Relaxed structures from a DFT study of the FeB-type TiSi(010) / 7.7 F atoms per nm² / FeB-type TiSi(010) junction

They can include metastable forms and reference structures, such as a clean host or a free molecule. Learned potentials proposed many of the starting structures, and made any amorphous part.

The stack (F5Si55Ti55), relaxed in r2SCAN under constraints:
115
Lattice="8.1992 0 0 2.1266 7.9186 0 0 0 40" pbc="T T F"
Si 6.375 0.028 6.5
Si 1.396 1.174 6.5
Ti 4.126 1.55 6.5
Ti 7.446 2.566 6.5
Si 3.339 3.987 6.5
Si 6.559 5.133 6.5
Ti 9.289 5.51 6.5
Ti 4.41 6.526 6.5
Ti 0 0 8.316
Si 2.729 0.376 8.316
Si 5.95 1.522 8.316
Ti 1.843 2.943 8.316
Ti 5.163 3.959 8.316
Si 7.892 4.336 8.316
Si 2.914 5.482 8.316
Ti 7.005 6.903 8.316
Si 6.375 0.028 10.131
Si 1.396 1.174 10.131
Ti 4.126 1.55 10.131
Ti 7.446 2.566 10.131
Si 3.339 3.987 10.131
Si 6.559 5.133 10.131
Ti 9.289 5.51 10.131
Ti 4.41 6.526 10.131
Si 2.721 0.384 11.946
Si 5.948 1.514 11.948
Si 7.891 4.328 11.943
Si 2.909 5.479 11.944
Ti 0.01 0.004 11.959
Ti 1.848 2.949 11.964
Ti 5.168 3.955 11.951
Ti 7.004 6.901 11.96
Ti 4.415 6.531 13.734
Si 6.388 0.022 13.761
Si 1.405 1.196 13.791
Ti 4.111 1.535 13.759
Ti 7.423 2.561 13.764
Si 3.353 4.005 13.766
Si 6.573 5.115 13.761
Ti 9.283 5.497 13.761
Ti 8.196 0.064 15.632
Si 2.69 0.328 15.594
Si 5.932 1.481 15.566
Ti 1.982 2.956 15.641
Ti 5.158 3.964 15.59
Si 7.908 4.272 15.6
Si 2.924 5.53 15.568
Ti 7.006 6.864 15.551
F 3.693 3.259 16.932
Ti 9.299 5.527 17.326
Ti 4.132 1.406 17.432
Si 8.374 7.911 17.438
Ti 7.237 2.49 17.451
Si 6.689 5.089 17.471
Ti 4.352 6.483 17.471
Si 1.484 1.229 17.561
F 1.862 4.116 18.405
F 5.31 2.604 18.697
F 4.233 4.962 18.729
Si 2.21 7.551 18.735
Si 6.372 7.079 18.965
Si 8.429 1.914 19.74
Ti 2.647 5.272 19.839
Si 8.538 6.435 19.782
Ti 2.303 0.327 19.928
Ti 5.822 1.083 19.889
F 3.237 3.437 20.33
Si 7.117 2.479 21.63
Si 8.912 5.069 21.621
Si 4.156 6.33 21.613
Ti 10.102 7.724 21.553
Si 3.935 1.202 21.656
Ti 1.723 2.727 21.688
Ti 4.801 3.715 21.662
Ti 6.803 6.71 21.678
Si 8.408 1.538 23.443
Si 5.4 5.487 23.437
Si 8.66 6.637 23.44
Ti 2.405 0.161 23.469
Ti 5.729 1.161 23.483
Si 3.472 2.67 23.502
Ti 7.554 4.114 23.53
Ti 2.688 5.149 23.454
Si 3.902 1.185 25.293
Si 7.117 2.328 25.291
Ti 1.631 2.715 25.267
Ti 4.966 3.732 25.274
Si 9.068 5.166 25.281
Si 4.087 6.298 25.277
Ti 6.811 6.669 25.254
Ti 10.129 7.687 25.271
Ti 2.4 0.148 27.097
Ti 5.721 1.164 27.097
Si 8.45 1.54 27.097
Si 3.472 2.686 27.097
Ti 7.563 4.107 27.097
Ti 2.684 5.123 27.097
Si 5.414 5.499 27.097
Si 8.634 6.646 27.097
Si 3.896 1.192 28.913
Si 7.117 2.338 28.913
Ti 1.647 2.714 28.913
Ti 4.968 3.73 28.913
Si 9.059 5.151 28.913
Si 4.081 6.297 28.913
Ti 6.81 6.674 28.913
Ti 10.13 7.69 28.913
Ti 2.4 0.148 30.729
Ti 5.721 1.164 30.729
Si 8.45 1.54 30.729
Si 3.472 2.686 30.729
Ti 7.563 4.107 30.729
Ti 2.684 5.123 30.729
Si 5.414 5.499 30.729
Si 8.634 6.646 30.729

The stack (F5Si58Ti58), relaxed in r2SCAN under constraints:
121
Lattice="8.1992 0 0 2.1266 7.9186 0 0 0 40" pbc="T T F"
Si 6.375 0.028 6.5
Si 1.396 1.174 6.5
Ti 4.126 1.55 6.5
Ti 7.446 2.566 6.5
Si 3.339 3.987 6.5
Si 6.559 5.133 6.5
Ti 9.289 5.51 6.5
Ti 4.41 6.526 6.5
Ti 0 0 8.316
Si 2.729 0.376 8.316
Si 5.95 1.522 8.316
Ti 1.843 2.943 8.316
Ti 5.163 3.959 8.316
Si 7.892 4.336 8.316
Si 2.914 5.482 8.316
Ti 7.005 6.903 8.316
Si 6.375 0.028 10.131
Si 1.396 1.174 10.131
Ti 4.126 1.55 10.131
Ti 7.446 2.566 10.131
Si 3.339 3.987 10.131
Si 6.559 5.133 10.131
Ti 9.289 5.51 10.131
Ti 4.41 6.526 10.131
Si 2.73 0.381 11.947
Si 5.95 1.516 11.945
Ti 5.163 3.952 11.944
Si 7.885 4.335 11.947
Ti 0.008 0.001 11.957
Ti 1.841 2.952 11.952
Si 2.913 5.476 11.952
Ti 7.001 6.902 11.951
Si 6.365 0.024 13.753
Si 1.423 1.195 13.764
Ti 4.128 1.545 13.764
Ti 7.446 2.559 13.761
Si 3.352 3.98 13.763
Si 6.549 5.114 13.758
Ti 9.276 5.498 13.768
Ti 4.409 6.534 13.758
Ti 8.209 0.039 15.524
Si 2.74 0.388 15.61
Si 5.944 1.515 15.573
Ti 1.839 2.983 15.601
Ti 5.165 3.951 15.609
Si 7.853 4.319 15.599
Si 2.925 5.474 15.556
Ti 6.99 6.877 15.577
Ti 9.315 5.512 17.328
Si 6.189 0.048 17.407
Ti 7.509 2.479 17.359
Ti 4.373 6.502 17.353
Si 1.605 1.283 17.504
Ti 4.125 1.555 17.484
Si 3.353 4.024 17.479
Si 6.64 5.09 17.462
Si 2.196 7.656 18.227
F 4.069 0.806 19.334
F 7.98 2.882 19.324
Ti 1.826 3.23 19.346
Ti 4.993 4.364 19.409
F 9.159 5.088 19.369
F 4.678 6.452 19.382
F 5.705 2.559 19.839
Si 2.153 7.694 20.525
Si 1.583 1.341 21.228
Ti 4.178 1.654 21.155
Ti 7.372 2.519 21.263
Si 3.292 4.078 21.289
Si 6.633 5.195 21.311
Si 6.15 0.006 21.373
Ti 9.289 5.518 21.418
Ti 4.337 6.552 21.414
Si 2.73 0.462 23.116
Si 7.805 4.33 23.138
Ti 8.185 0.084 23.221
Si 5.916 1.563 23.161
Ti 1.812 3.028 23.155
Ti 5.126 4.02 23.158
Si 2.887 5.524 23.204
Ti 6.955 6.917 23.211
Si 6.343 0.075 24.997
Si 1.397 1.24 24.98
Ti 4.101 1.598 24.982
Ti 7.414 2.6 24.987
Si 3.317 4.027 24.992
Si 6.522 5.154 25
Ti 9.239 5.54 24.978
Ti 4.38 6.585 24.983
Ti 8.179 0.048 26.795
Si 2.701 0.428 26.799
Si 5.92 1.562 26.804
Ti 1.812 2.996 26.798
Ti 5.132 3.999 26.807
Si 7.856 4.376 26.803
Si 2.881 5.524 26.797
Ti 6.973 6.947 26.799
Si 6.345 0.074 28.617
Si 1.366 1.22 28.617
Ti 4.096 1.596 28.617
Ti 7.416 2.612 28.617
Si 3.308 4.033 28.617
Si 6.529 5.179 28.617
Ti 9.258 5.556 28.617
Ti 4.38 6.572 28.617
Ti 8.169 0.046 30.433
Si 2.699 0.422 30.433
Si 5.92 1.568 30.433
Ti 1.812 2.989 30.433
Ti 5.133 4.005 30.433
Si 7.862 4.382 30.433
Si 2.884 5.528 30.433
Ti 6.975 6.949 30.433
Si 6.345 0.074 32.249
Si 1.366 1.22 32.249
Ti 4.096 1.596 32.249
Ti 7.416 2.612 32.249
Si 3.308 4.033 32.249
Si 6.529 5.179 32.249
Ti 9.258 5.556 32.249
Ti 4.38 6.572 32.249

The stack (F5Si59Ti59), relaxed in r2SCAN under constraints:
123
Lattice="8.1992 0 0 2.1266 7.9186 0 0 0 40" pbc="T T F"
Si 6.375 0.028 6.5
Si 1.396 1.174 6.5
Ti 4.126 1.55 6.5
Ti 7.446 2.566 6.5
Si 3.339 3.987 6.5
Si 6.559 5.133 6.5
Ti 9.289 5.51 6.5
Ti 4.41 6.526 6.5
Ti 0 0 8.316
Si 2.729 0.376 8.316
Si 5.95 1.522 8.316
Ti 1.843 2.943 8.316
Ti 5.163 3.959 8.316
Si 7.892 4.336 8.316
Si 2.914 5.482 8.316
Ti 7.005 6.903 8.316
Si 6.375 0.028 10.131
Si 1.396 1.174 10.131
Ti 4.126 1.55 10.131
Ti 7.446 2.566 10.131
Si 3.339 3.987 10.131
Si 6.559 5.133 10.131
Ti 9.289 5.51 10.131
Ti 4.41 6.526 10.131
Si 2.721 0.377 11.946
Si 5.954 1.52 11.947
Si 7.889 4.346 11.948
Si 2.908 5.471 11.944
Ti 2.135 7.914 11.947
Ti 1.839 2.947 11.952
Ti 5.168 3.958 11.963
Ti 7.002 6.908 11.96
Si 6.4 0.025 13.749
Ti 7.464 2.585 13.746
Ti 4.388 6.511 13.743
Si 1.388 1.172 13.763
Ti 4.119 1.539 13.755
Si 3.337 3.983 13.769
Si 6.569 5.131 13.785
Ti 9.283 5.508 13.758
Si 5.996 1.501 15.522
Ti 8.2 0.014 15.621
Si 2.682 0.318 15.554
Ti 1.864 2.925 15.589
Ti 5.174 3.963 15.585
Si 7.913 4.337 15.63
Si 2.913 5.421 15.575
Ti 7.039 6.92 15.577
Ti 4.141 1.526 17.179
Ti 7.359 2.548 17.392
Ti 9.333 5.653 17.436
Ti 4.295 6.449 17.409
Si 6.315 0.145 17.53
Si 1.463 1.129 17.475
Si 6.657 5.255 17.495
Si 5.083 3.611 18.221
F 1.778 4.039 18.291
F 2.81 6.201 18.613
Si 3.367 0.094 19.166
Ti 2.69 2.675 19.322
Ti 5.521 1.512 19.778
Si 8.133 2 19.802
Si 8.159 6.851 19.759
Ti 6.936 4.462 19.941
F 2.794 4.255 20.575
F 5.256 5.485 20.563
Si 1.716 0.655 20.772
Si 3.672 1.611 21.631
Si 8.513 5.497 21.648
Ti 7.578 0.049 21.722
Si 6.776 2.648 21.72
Ti 4.546 4.01 21.743
Ti 6.284 6.991 21.651
Ti 1.317 3.144 21.769
F 2.82 6.383 21.844
Ti 2.071 0.49 23.482
Ti 5.355 1.494 23.53
Si 8.067 1.849 23.529
Ti 2.27 5.475 23.543
Si 8.171 6.94 23.508
Si 3.096 3.007 23.563
Ti 7.153 4.411 23.564
Si 5.019 5.826 23.555
Ti 7.598 0.063 25.317
Si 3.513 1.498 25.347
Ti 1.258 3.018 25.346
Si 8.653 5.463 25.347
Si 3.703 6.63 25.327
Si 6.734 2.644 25.356
Ti 4.583 4.046 25.368
Ti 6.42 6.979 25.378
Ti 2.301 5.433 27.149
Ti 2.013 0.457 27.159
Ti 5.335 1.47 27.159
Si 8.057 1.84 27.159
Si 3.08 2.988 27.166
Ti 7.171 4.42 27.166
Si 5.015 5.812 27.173
Si 8.252 6.951 27.166
Ti 7.616 0.077 28.981
Si 3.508 1.498 28.981
Si 6.729 2.644 28.981
Ti 1.259 3.021 28.981
Ti 4.579 4.037 28.981
Si 8.671 5.458 28.981
Si 3.692 6.604 28.981
Ti 6.422 6.98 28.981
Ti 2.012 0.454 30.796
Ti 5.332 1.47 30.796
Si 8.062 1.847 30.796
Si 3.083 2.993 30.796
Ti 7.175 4.414 30.796
Ti 2.296 5.43 30.796
Si 5.026 5.806 30.796
Si 8.246 6.952 30.796
Ti 7.616 0.077 32.612
Si 3.508 1.498 32.612
Si 6.729 2.644 32.612
Ti 1.259 3.021 32.612
Ti 4.579 4.037 32.612
Si 8.671 5.458 32.612
Si 3.692 6.604 32.612
Ti 6.422 6.98 32.612

The stack (F5Si59Ti59), relaxed in r2SCAN under constraints:
123
Lattice="8.1992 0 0 2.1266 7.9186 0 0 0 40" pbc="T T F"
Si 6.375 0.028 6.5
Si 1.396 1.174 6.5
Ti 4.126 1.55 6.5
Ti 7.446 2.566 6.5
Si 3.339 3.987 6.5
Si 6.559 5.133 6.5
Ti 9.289 5.51 6.5
Ti 4.41 6.526 6.5
Ti 0 0 8.316
Si 2.729 0.376 8.316
Si 5.95 1.522 8.316
Ti 1.843 2.943 8.316
Ti 5.163 3.959 8.316
Si 7.892 4.336 8.316
Si 2.914 5.482 8.316
Ti 7.005 6.903 8.316
Si 6.375 0.028 10.131
Si 1.396 1.174 10.131
Ti 4.126 1.55 10.131
Ti 7.446 2.566 10.131
Si 3.339 3.987 10.131
Si 6.559 5.133 10.131
Ti 9.289 5.51 10.131
Ti 4.41 6.526 10.131
Si 2.723 0.368 11.945
Si 5.945 1.521 11.948
Si 7.879 4.341 11.944
Si 2.921 5.478 11.947
Ti 2.13 7.917 11.945
Ti 1.843 2.955 11.955
Ti 5.17 3.964 11.952
Ti 6.999 6.904 11.958
Si 6.383 0.028 13.746
Si 1.402 1.169 13.747
Ti 7.457 2.585 13.749
Ti 9.276 5.505 13.721
Ti 4.095 1.546 13.759
Si 3.355 4.019 13.775
Si 6.588 5.121 13.801
Ti 4.41 6.51 13.766
Si 5.951 1.564 15.518
Ti 1.855 2.905 15.516
Ti 8.205 0.049 15.55
Si 2.682 0.347 15.609
Ti 5.152 4.012 15.63
Si 2.759 5.47 15.631
Ti 7.004 6.966 15.574
Si 7.981 4.418 15.665
Si 6.386 0.152 17.343
Ti 4.137 1.602 17.294
Ti 7.354 2.573 17.388
Si 3.112 4.003 17.42
Ti 4.247 6.452 17.419
Si 1.417 1.24 17.467
Si 6.687 5.282 17.494
Si 5.244 3.65 18.427
F 2.709 6.921 18.841
F 9.094 5.174 18.917
F 4.036 0.759 19.094
Si 8.45 1.886 19.725
Ti 5.826 1.482 19.81
Si 5.392 5.782 19.793
Ti 2.202 0.206 19.892
Ti 7.557 4.327 19.876
Ti 2.555 5.34 19.986
F 3.03 3.5 20.318
F 8.291 7.512 20.31
Ti 4.832 3.827 21.624
Si 7.093 2.516 21.739
Ti 9.929 7.84 21.695
Si 3.851 1.28 21.775
Ti 1.628 2.812 21.757
Si 9.004 5.255 21.832
Si 4.002 6.42 21.773
Ti 6.771 6.75 21.783
Ti 2.35 0.23 23.607
Ti 5.68 1.28 23.613
Si 8.382 1.624 23.561
Si 3.437 2.769 23.571
Ti 7.515 4.201 23.618
Ti 2.632 5.22 23.625
Si 5.334 5.555 23.564
Si 8.578 6.748 23.604
Si 3.845 1.281 25.411
Si 7.074 2.43 25.412
Ti 1.595 2.799 25.383
Ti 4.913 3.812 25.401
Si 9.006 5.243 25.422
Si 4.034 6.386 25.41
Ti 6.744 6.754 25.393
Ti 10.078 7.781 25.401
Ti 2.346 0.237 27.222
Ti 5.673 1.255 27.224
Si 8.397 1.633 27.22
Si 3.415 2.769 27.219
Ti 7.508 4.198 27.226
Ti 2.636 5.213 27.222
Si 5.356 5.587 27.221
Si 8.578 6.733 27.221
Si 3.842 1.28 29.038
Si 7.063 2.427 29.038
Ti 1.593 2.803 29.038
Ti 4.914 3.819 29.038
Si 9.005 5.24 29.038
Si 4.027 6.386 29.038
Ti 6.756 6.762 29.038
Ti 10.077 7.778 29.038
Ti 2.346 0.236 30.853
Ti 5.667 1.253 30.853
Si 8.396 1.629 30.853
Si 3.418 2.775 30.853
Ti 7.509 4.196 30.853
Ti 2.63 5.212 30.853
Si 5.36 5.588 30.853
Si 8.581 6.734 30.853
Si 3.842 1.28 32.669
Si 7.063 2.427 32.669
Ti 1.593 2.803 32.669
Ti 4.914 3.819 32.669
Si 9.005 5.24 32.669
Si 4.027 6.386 32.669
Ti 6.756 6.762 32.669
Ti 10.077 7.778 32.669

One of the parted halves (FSi30Ti28), relaxed in r2SCAN with the first 24 atoms held:
59
Lattice="8.1992 0 0 2.1266 7.9186 0 0 0 40" pbc="T T F"
Si 6.375 0.028 6.5
Si 1.396 1.174 6.5
Ti 4.126 1.55 6.5
Ti 7.446 2.566 6.5
Si 3.339 3.987 6.5
Si 6.559 5.133 6.5
Ti 9.289 5.51 6.5
Ti 4.41 6.526 6.5
Ti 0 0 8.316
Si 2.729 0.376 8.316
Si 5.95 1.522 8.316
Ti 1.843 2.943 8.316
Ti 5.163 3.959 8.316
Si 7.892 4.336 8.316
Si 2.914 5.482 8.316
Ti 7.005 6.903 8.316
Si 6.375 0.028 10.131
Si 1.396 1.174 10.131
Ti 4.126 1.55 10.131
Ti 7.446 2.566 10.131
Si 3.339 3.987 10.131
Si 6.559 5.133 10.131
Ti 9.289 5.51 10.131
Ti 4.41 6.526 10.131
Si 2.725 0.38 11.949
Si 7.889 4.337 11.946
Si 2.916 5.474 11.944
Si 5.946 1.515 11.95
Ti 1.839 2.946 11.963
Ti 5.173 3.953 11.951
Ti 7.005 6.908 11.951
Ti 2.127 7.912 11.964
Ti 9.294 5.516 13.746
Ti 4.413 6.519 13.745
Si 6.367 0.033 13.773
Si 1.4 1.166 13.773
Ti 4.119 1.54 13.774
Ti 7.444 2.562 13.753
Si 3.36 3.992 13.76
Si 6.568 5.139 13.759
Ti 8.169 0.011 15.603
Si 2.708 0.326 15.583
Si 5.96 1.535 15.595
Ti 1.884 2.947 15.593
Ti 5.201 3.974 15.62
Si 7.903 4.331 15.554
Si 2.933 5.478 15.557
Ti 7.01 6.895 15.617
Ti 4.008 1.664 17.276
Ti 7.555 2.526 17.348
Ti 9.327 5.512 17.337
Si 6.743 5.028 17.444
Si 6.129 0.149 17.531
Si 1.498 1.093 17.472
Si 3.456 4.154 17.469
Ti 4.386 6.538 17.565
Si 1.706 3.131 18.504
Si 2.086 7.637 18.505
F 5.064 6.485 19.236

One of the parted halves (Si31Ti28), relaxed in r2SCAN with the first 24 atoms held:
59
Lattice="8.1992 0 0 2.1266 7.9186 0 0 0 40" pbc="T T F"
Si 6.375 0.028 6.5
Si 1.396 1.174 6.5
Ti 4.126 1.55 6.5
Ti 7.446 2.566 6.5
Si 3.339 3.987 6.5
Si 6.559 5.133 6.5
Ti 9.289 5.51 6.5
Ti 4.41 6.526 6.5
Ti 0 0 8.316
Si 2.729 0.376 8.316
Si 5.95 1.522 8.316
Ti 1.843 2.943 8.316
Ti 5.163 3.959 8.316
Si 7.892 4.336 8.316
Si 2.914 5.482 8.316
Ti 7.005 6.903 8.316
Si 6.375 0.028 10.131
Si 1.396 1.174 10.131
Ti 4.126 1.55 10.131
Ti 7.446 2.566 10.131
Si 3.339 3.987 10.131
Si 6.559 5.133 10.131
Ti 9.289 5.51 10.131
Ti 4.41 6.526 10.131
Si 2.724 0.376 11.946
Si 7.886 4.337 11.948
Si 2.913 5.475 11.944
Si 5.955 1.516 11.951
Ti 1.838 2.95 11.954
Ti 5.168 3.955 11.954
Ti 7.004 6.909 11.958
Ti 2.125 7.912 11.964
Si 6.37 0.032 13.781
Si 1.39 1.181 13.757
Ti 4.13 1.55 13.75
Ti 7.437 2.568 13.772
Si 3.34 3.987 13.757
Si 6.567 5.141 13.765
Ti 9.289 5.509 13.752
Ti 4.401 6.514 13.758
Si 2.723 0.378 15.527
Ti 8.197 0 15.596
Si 5.95 1.52 15.604
Ti 1.858 2.951 15.587
Ti 5.171 3.952 15.588
Si 7.894 4.356 15.575
Si 2.892 5.443 15.576
Ti 7.008 6.896 15.621
Ti 4.05 1.528 17.332
Ti 7.581 2.497 17.337
Ti 4.407 6.538 17.281
Ti 9.269 5.507 17.408
Si 6.323 0.181 17.538
Si 1.537 1.095 17.457
Si 3.493 4.121 17.496
Si 6.594 4.917 17.505
Si 1.708 3.129 18.52
Si 6.65 7.006 18.498
Si 2.256 7.561 18.547

One of the parted halves (F5Si25Ti28), relaxed in r2SCAN with the first 24 atoms held:
58
Lattice="8.1992 0 0 2.1266 7.9186 0 0 0 40" pbc="T T F"
Ti 2.384 0.134 27.308
Ti 5.704 1.15 27.308
Si 8.433 1.526 27.308
Si 3.455 2.673 27.308
Ti 7.547 4.093 27.308
Ti 2.668 5.11 27.308
Si 5.397 5.486 27.308
Si 8.618 6.632 27.308
Si 3.88 1.178 29.124
Si 7.1 2.324 29.124
Ti 1.631 2.7 29.124
Ti 4.951 3.717 29.124
Si 9.043 5.137 29.124
Si 4.064 6.284 29.124
Ti 6.793 6.66 29.124
Ti 10.114 7.676 29.124
Ti 2.384 0.134 30.939
Ti 5.704 1.15 30.939
Si 8.433 1.526 30.939
Si 3.455 2.673 30.939
Ti 7.547 4.093 30.939
Ti 2.668 5.11 30.939
Si 5.397 5.486 30.939
Si 8.618 6.632 30.939
F 9.447 4.782 18.801
F 3.695 6.569 18.797
F 4.082 0.477 18.928
Si 8.354 1.494 19.942
F 4.051 3.878 19.906
F 6.684 5.55 19.963
Ti 2.37 0.024 20.065
Ti 8.074 4.148 20.051
Ti 2.774 5.349 20.087
Ti 5.557 0.927 20.192
Ti 6.847 6.629 21.749
Si 7.067 2.362 21.758
Ti 4.828 3.691 21.786
Si 3.788 1.199 21.872
Ti 1.567 2.649 21.925
Si 9.183 5.219 21.89
Si 4.111 6.334 21.915
Ti 10.077 7.704 21.885
Ti 7.599 4.078 23.621
Si 5.443 5.459 23.629
Ti 2.364 0.138 23.723
Ti 5.691 1.177 23.652
Si 8.387 1.524 23.68
Si 3.44 2.671 23.676
Ti 2.699 5.12 23.714
Si 8.594 6.646 23.679
Si 3.888 1.185 25.498
Si 7.095 2.335 25.486
Ti 1.621 2.699 25.486
Ti 4.946 3.713 25.481
Si 9.037 5.143 25.49
Si 4.087 6.274 25.497
Ti 6.789 6.662 25.488
Ti 10.119 7.668 25.495

One of the parted halves (Si30Ti28), relaxed in r2SCAN with the first 24 atoms held:
58
Lattice="8.1992 0 0 2.1266 7.9186 0 0 0 40" pbc="T T F"
Si 6.375 0.028 6.5
Si 1.396 1.174 6.5
Ti 4.126 1.55 6.5
Ti 7.446 2.566 6.5
Si 3.339 3.987 6.5
Si 6.559 5.133 6.5
Ti 9.289 5.51 6.5
Ti 4.41 6.526 6.5
Ti 0 0 8.316
Si 2.729 0.376 8.316
Si 5.95 1.522 8.316
Ti 1.843 2.943 8.316
Ti 5.163 3.959 8.316
Si 7.892 4.336 8.316
Si 2.914 5.482 8.316
Ti 7.005 6.903 8.316
Si 6.375 0.028 10.131
Si 1.396 1.174 10.131
Ti 4.126 1.55 10.131
Ti 7.446 2.566 10.131
Si 3.339 3.987 10.131
Si 6.559 5.133 10.131
Ti 9.289 5.51 10.131
Ti 4.41 6.526 10.131
Si 2.724 0.381 11.947
Si 5.955 1.514 11.95
Ti 5.17 3.952 11.95
Si 7.886 4.339 11.946
Si 2.91 5.472 11.942
Ti 1.835 2.946 11.961
Ti 7.004 6.912 11.951
Ti 2.129 7.91 11.963
Si 3.345 3.977 13.749
Ti 4.403 6.519 13.744
Si 6.377 0.032 13.779
Si 1.391 1.173 13.77
Ti 4.131 1.541 13.759
Ti 7.442 2.573 13.761
Si 6.566 5.145 13.76
Ti 9.281 5.509 13.755
Si 2.726 0.366 15.549
Si 2.906 5.447 15.534
Si 5.977 1.53 15.598
Ti 1.855 2.946 15.597
Ti 5.183 3.954 15.577
Si 7.861 4.345 15.589
Ti 7.005 6.906 15.625
Ti 2.126 7.915 15.623
Ti 4.032 1.661 17.265
Ti 9.324 5.498 17.339
Ti 4.34 6.529 17.269
Ti 7.569 2.514 17.357
Si 6.151 0.143 17.545
Si 1.546 1.086 17.5
Si 3.491 4.152 17.48
Si 6.653 5.048 17.491
Si 1.717 3.145 18.496
Si 2.134 7.601 18.49

One of the parted halves (F5Si26Ti28), relaxed in r2SCAN with the first 24 atoms held:
59
Lattice="8.1992 0 0 2.1266 7.9186 0 0 0 40" pbc="T T F"
Ti 2.384 0.134 27.308
Ti 5.704 1.15 27.308
Si 8.433 1.526 27.308
Si 3.455 2.673 27.308
Ti 7.547 4.093 27.308
Ti 2.668 5.11 27.308
Si 5.397 5.486 27.308
Si 8.618 6.632 27.308
Si 3.88 1.178 29.124
Si 7.1 2.324 29.124
Ti 1.631 2.7 29.124
Ti 4.951 3.717 29.124
Si 9.043 5.137 29.124
Si 4.064 6.284 29.124
Ti 6.793 6.66 29.124
Ti 10.114 7.676 29.124
Ti 2.384 0.134 30.939
Ti 5.704 1.15 30.939
Si 8.433 1.526 30.939
Si 3.455 2.673 30.939
Ti 7.547 4.093 30.939
Ti 2.668 5.11 30.939
Si 5.397 5.486 30.939
Si 8.618 6.632 30.939
F 7.65 4.132 18.167
F 3.726 6.62 18.802
F 3.959 0.847 18.907
F 5.503 3.471 19.708
Ti 7.475 3.989 19.94
Si 8.359 1.499 19.988
Si 8.554 6.615 19.978
Ti 2.484 0.097 20.051
Ti 5.593 1.176 20.121
Ti 2.7 5.532 20.06
F 3.062 3.615 20.263
Ti 4.88 3.645 21.709
Ti 1.657 2.758 21.763
Si 8.977 5.18 21.805
Si 3.848 1.199 21.898
Si 7.165 2.276 21.888
Si 4.164 6.303 21.859
Ti 6.793 6.695 21.904
Ti 10.112 7.653 21.916
Ti 2.659 5.148 23.648
Ti 2.389 0.136 23.705
Ti 5.703 1.146 23.692
Si 8.461 1.536 23.696
Si 3.444 2.702 23.655
Ti 7.565 4.085 23.666
Si 5.393 5.429 23.65
Si 8.607 6.625 23.692
Si 3.877 1.197 25.493
Si 7.108 2.326 25.493
Ti 1.633 2.716 25.496
Ti 4.952 3.707 25.484
Si 9.042 5.141 25.489
Si 4.073 6.268 25.488
Ti 6.781 6.662 25.486
Ti 10.119 7.668 25.497

One of the parted halves (FSi30Ti28), relaxed in r2SCAN with the first 24 atoms held:
59
Lattice="8.1992 0 0 2.1266 7.9186 0 0 0 40" pbc="T T F"
Si 6.375 0.028 6.5
Si 1.396 1.174 6.5
Ti 4.126 1.55 6.5
Ti 7.446 2.566 6.5
Si 3.339 3.987 6.5
Si 6.559 5.133 6.5
Ti 9.289 5.51 6.5
Ti 4.41 6.526 6.5
Ti 0 0 8.316
Si 2.729 0.376 8.316
Si 5.95 1.522 8.316
Ti 1.843 2.943 8.316
Ti 5.163 3.959 8.316
Si 7.892 4.336 8.316
Si 2.914 5.482 8.316
Ti 7.005 6.903 8.316
Si 6.375 0.028 10.131
Si 1.396 1.174 10.131
Ti 4.126 1.55 10.131
Ti 7.446 2.566 10.131
Si 3.339 3.987 10.131
Si 6.559 5.133 10.131
Ti 9.289 5.51 10.131
Ti 4.41 6.526 10.131
Si 5.955 1.515 11.949
Ti 5.165 3.951 11.941
Si 7.885 4.333 11.944
Si 2.911 5.476 11.948
Ti 7.006 6.907 11.947
Si 2.727 0.384 11.954
Ti 1.833 2.944 11.955
Ti 2.135 7.914 11.96
Si 3.334 3.973 13.748
Si 6.56 5.125 13.744
Si 6.389 0.035 13.767
Si 1.409 1.179 13.783
Ti 4.139 1.55 13.772
Ti 7.444 2.565 13.762
Ti 9.269 5.5 13.767
Ti 4.407 6.532 13.761
Si 2.906 5.449 15.529
Ti 6.996 6.887 15.545
Si 2.764 0.42 15.609
Si 5.985 1.523 15.6
Ti 1.842 2.96 15.606
Ti 5.16 3.966 15.555
Si 7.811 4.303 15.614
Ti 2.146 7.908 15.608
Ti 9.308 5.459 17.312
Ti 4.319 6.542 17.279
Si 8.306 7.888 17.426
Si 1.546 1.129 17.529
Ti 4.205 1.703 17.452
Si 3.437 4.156 17.466
Si 6.621 5.147 17.468
Ti 7.349 2.518 17.558
Si 1.645 3.185 18.55
Si 2.113 7.6 18.484
F 5.705 2.476 18.754

One of the parted halves (F4Si26Ti28), relaxed in r2SCAN with the first 24 atoms held:
58
Lattice="8.1992 0 0 2.1266 7.9186 0 0 0 40" pbc="T T F"
Ti 2.384 0.134 27.308
Ti 5.704 1.15 27.308
Si 8.433 1.526 27.308
Si 3.455 2.673 27.308
Ti 7.547 4.093 27.308
Ti 2.668 5.11 27.308
Si 5.397 5.486 27.308
Si 8.618 6.632 27.308
Si 3.88 1.178 29.124
Si 7.1 2.324 29.124
Ti 1.631 2.7 29.124
Ti 4.951 3.717 29.124
Si 9.043 5.137 29.124
Si 4.064 6.284 29.124
Ti 6.793 6.66 29.124
Ti 10.114 7.676 29.124
Ti 2.384 0.134 30.939
Ti 5.704 1.15 30.939
Si 8.433 1.526 30.939
Si 3.455 2.673 30.939
Ti 7.547 4.093 30.939
Ti 2.668 5.11 30.939
Si 5.397 5.486 30.939
Si 8.618 6.632 30.939
F 3.716 6.619 18.799
F 3.982 0.716 18.871
F 5.569 4.118 19.713
Si 8.326 1.595 19.942
Si 8.544 6.487 19.966
Ti 2.438 0.098 20.075
Ti 5.552 0.955 20.112
Ti 2.753 5.506 20.092
Ti 7.427 4.08 20.247
F 3.144 3.591 20.258
Ti 4.891 3.707 21.68
Ti 1.622 2.741 21.785
Si 3.83 1.208 21.887
Si 7.067 2.246 21.857
Si 9.05 5.182 21.862
Si 4.165 6.332 21.884
Ti 6.811 6.693 21.937
Ti 10.101 7.658 21.863
Si 3.444 2.703 23.65
Ti 2.385 0.144 23.72
Ti 5.687 1.145 23.693
Si 8.433 1.532 23.673
Ti 7.563 4.074 23.651
Ti 2.677 5.147 23.672
Si 5.393 5.438 23.661
Si 8.623 6.635 23.7
Si 3.876 1.199 25.496
Si 7.106 2.324 25.491
Ti 1.629 2.707 25.487
Ti 4.951 3.708 25.484
Si 9.042 5.136 25.491
Si 4.076 6.271 25.496
Ti 6.784 6.664 25.486
Ti 10.125 7.669 25.49
